Relaxed crystal structures

ZnSnF6 (Fm-3m), relaxed in r2SCAN+rVV10:
{"group": "Fm-3m", "cell": {"a": 7.93}, "sites": [["Zn", "4a", 0, 0, 0], ["Sn", "4b", 0.5, 0.5, 0.5], ["F", "24e", 0.2523, 0, 0]]}

ZnReO3F3 (Pmn21), relaxed in r2SCAN+rVV10:
{"group": "Pmn2_1", "cell": {"a": 5.479, "b": 5.441, "c": 7.72}, "sites": [["Zn", "2a", 0, 0.2431, 0.011], ["Re", "2a", 0, 0.2893, 0.5285], ["O", "2a", 0, 0.241, 0.748], ["F", "2a", 0, 0.2351, 0.2704], ["O", "4b", 0.2421, 0.488, 0.5062], ["F", "4b", 0.2305, 0.0058, 0.5018]]}

ZnTcO3F3 (Pmn21), relaxed in r2SCAN+rVV10:
{"group": "Pmn2_1", "cell": {"a": 5.474, "b": 5.412, "c": 7.707}, "sites": [["Zn", "2a", 0, 0.2275, 0.011], ["Tc", "2a", 0, 0.2996, 0.526], ["O", "2a", 0, 0.2467, 0.7429], ["F", "2a", 0, 0.2458, 0.2651], ["O", "4b", 0.2419, 0.4935, 0.5009], ["F", "4b", 0.2308, 0.0109, 0.4965]]}

ZnTcO3F3 (Pmn21), relaxed in r2SCAN:
{"group": "Pmn2_1", "cell": {"a": 5.49, "b": 5.434, "c": 7.734}, "sites": [["Zn", "2a", 0, 0.2268, 0.011], ["Tc", "2a", 0, 0.2996, 0.5257], ["O", "2a", 0, 0.2474, 0.742], ["F", "2a", 0, 0.2464, 0.265], ["O", "4b", 0.241, 0.4931, 0.501], ["F", "4b", 0.2311, 0.0115, 0.4966]]}

ZnMoO2F4 (Pmn21), relaxed in r2SCAN+rVV10:
{"group": "Pmn2_1", "cell": {"a": 5.502, "b": 7.694, "c": 5.042}, "sites": [["Zn", "2a", 0, 0.0071, 0], ["Mo", "2a", 0, 0.5212, 0.1203], ["F", "2a", 0, 0.282, 0.1825], ["F", "2a", 0, 0.7086, 0.8878], ["O", "4b", 0.2458, 0.5677, 0.317], ["F", "4b", 0.2487, 0.9284, 0.2487]]}

Zn2VO4F (Pmn21), relaxed in r2SCAN+rVV10:
{"group": "Pmn2_1", "cell": {"a": 6.629, "b": 7.826, "c": 5.202}, "sites": [["Zn", "4b", 0.2541, 0.1307, 0], ["V", "2a", 0, 0.7831, -0.0103], ["O", "2a", 0, 0.7965, 0.3325], ["O", "2a", 0, 0.5946, 0.8791], ["F", "2a", 0, 0.2288, 0.9182], ["O", "4b", 0.2118, 0.8942, 0.8681]]}

ZnVOF5 (I4mm), relaxed in r2SCAN+rVV10:
{"group": "I4mm", "cell": {"a": 5.442, "c": 7.498}, "sites": [["Zn", "2a", 0, 0, 0], ["V", "2a", 0, 0, 0.4816], ["O", "2a", 0, 0, 0.268], ["F", "2a", 0, 0, 0.7473], ["F", "8c", 0.2355, 0.2355, 0.5113]]}

ZnTcO3F3 (R3), relaxed in r2SCAN+rVV10:
{"group": "R3", "cell": {"a": 4.979, "c": 13.393}, "sites": [["Zn", "3a", 0, 0, 0], ["Tc", "3a", 0, 0, 0.5148], ["O", "9b", 0.0129, 0.3741, 0.237], ["F", "9b", 0.9735, 0.6172, 0.7429]]}

ZnTcO3F3 (P21), relaxed in r2SCAN+rVV10:
{"group": "P2_1", "cell": {"a": 5.016, "b": 5.326, "c": 7.373, "beta": 88.66}, "sites": [["Zn", "2a", 0.7762, 0.498, 0.726], ["Tc", "2a", 0.2949, 0.0078, 0.787], ["O", "2a", 0.4378, 0.2967, 0.8074], ["O", "2a", 0.5619, 0.8133, 0.8063], ["O", "2a", 0.1339, 0.9728, 0.9916], ["F", "2a", 0.0893, 0.7126, 0.6887], ["F", "2a", 0.9622, 0.1755, 0.6928], ["F", "2a", 0.3711, 0.0279, 0.5163]]}
